Relaxed structures: F-43m ZnTe(110) on Fm-3m GeTe(110)

1 cell of ZnTe(110) on 1 of GeTe(110), with [1-10] along [1-10]; the film is strained by −2.3% and −2.3% in the plane and +1.8% along its normal. The learned potential PET-MAD placed the film on the substrate, for up to three pairs of terminations. DFT then relaxed up to 6 Å on each side of the interface, with the rest of the substrate held and the rest of the film rigid, and the same atoms of each slab alone.

The interface (11 Ge, 20 Te and 9 Zn atoms), relaxed in r2SCAN+rVV10:
40
Lattice="4.2036 0 0 0 5.9447 0 0 0 56" pbc="T T F"
Te 0.003 2.885 7.45
Ge 0.003 0.172 7.743
Ge 2.106 3.04 9.337
Te 2.105 5.878 9.58
Te 0 2.919 11.78
Ge 0.002 0.193 11.863
Te 2.102 0 13.816
Ge 2.102 2.972 13.816
Ge 0 0 15.918
Te 0 2.972 15.918
Te 2.102 0 18.02
Ge 2.102 2.972 18.02
Ge 0 0 20.121
Te 0 2.972 20.121
Te 2.102 0 22.223
Ge 2.102 2.972 22.223
Ge 0.01 0.172 24.214
Te 4.198 2.925 24.298
Te 2.098 5.895 26.43
Ge 2.099 3.083 26.546
Ge 0.005 0.118 28.352
Te 4.195 2.859 28.524
Te 2.072 5.617 30.763
Zn 4.174 4.045 30.972
Zn 2.058 0.994 33.013
Te 4.16 2.526 33.069
Zn 4.157 3.993 35.236
Te 2.055 5.519 35.224
Zn 2.056 1.014 37.416
Te 4.157 2.543 37.416
Zn 4.158 3.986 39.606
Te 2.055 5.515 39.607
Zn 2.056 1.014 41.797
Te 4.157 2.543 41.797
Zn 4.157 3.998 43.95
Te 2.054 5.536 44.006
Te 4.152 2.533 46.125
Zn 2.052 0.983 46.269
Zn 4.145 4.458 47.82
Te 2.045 5.692 48.581

The strained slab of F-43m ZnTe(110) alone (9 Te and 9 Zn atoms), relaxed in r2SCAN+rVV10:
18
Lattice="4.2036 0 0 0 5.9447 0 0 0 32" pbc="T T F"
Te 2.041 5.711 7.024
Zn 4.141 4.478 7.787
Zn 2.048 1.002 9.338
Te 4.149 2.552 9.483
Te 2.049 5.553 11.598
Zn 4.152 4.016 11.657
Zn 2.052 1.027 13.811
Te 4.153 2.556 13.811
Zn 4.154 3.999 16.001
Te 2.051 5.528 16.001
Zn 2.052 1.027 18.191
Te 4.153 2.556 18.192
Zn 4.152 4.011 20.345
Te 2.05 5.549 20.401
Te 4.148 2.546 22.519
Zn 2.047 0.996 22.664
Zn 4.141 4.471 24.215
Te 2.04 5.705 24.976
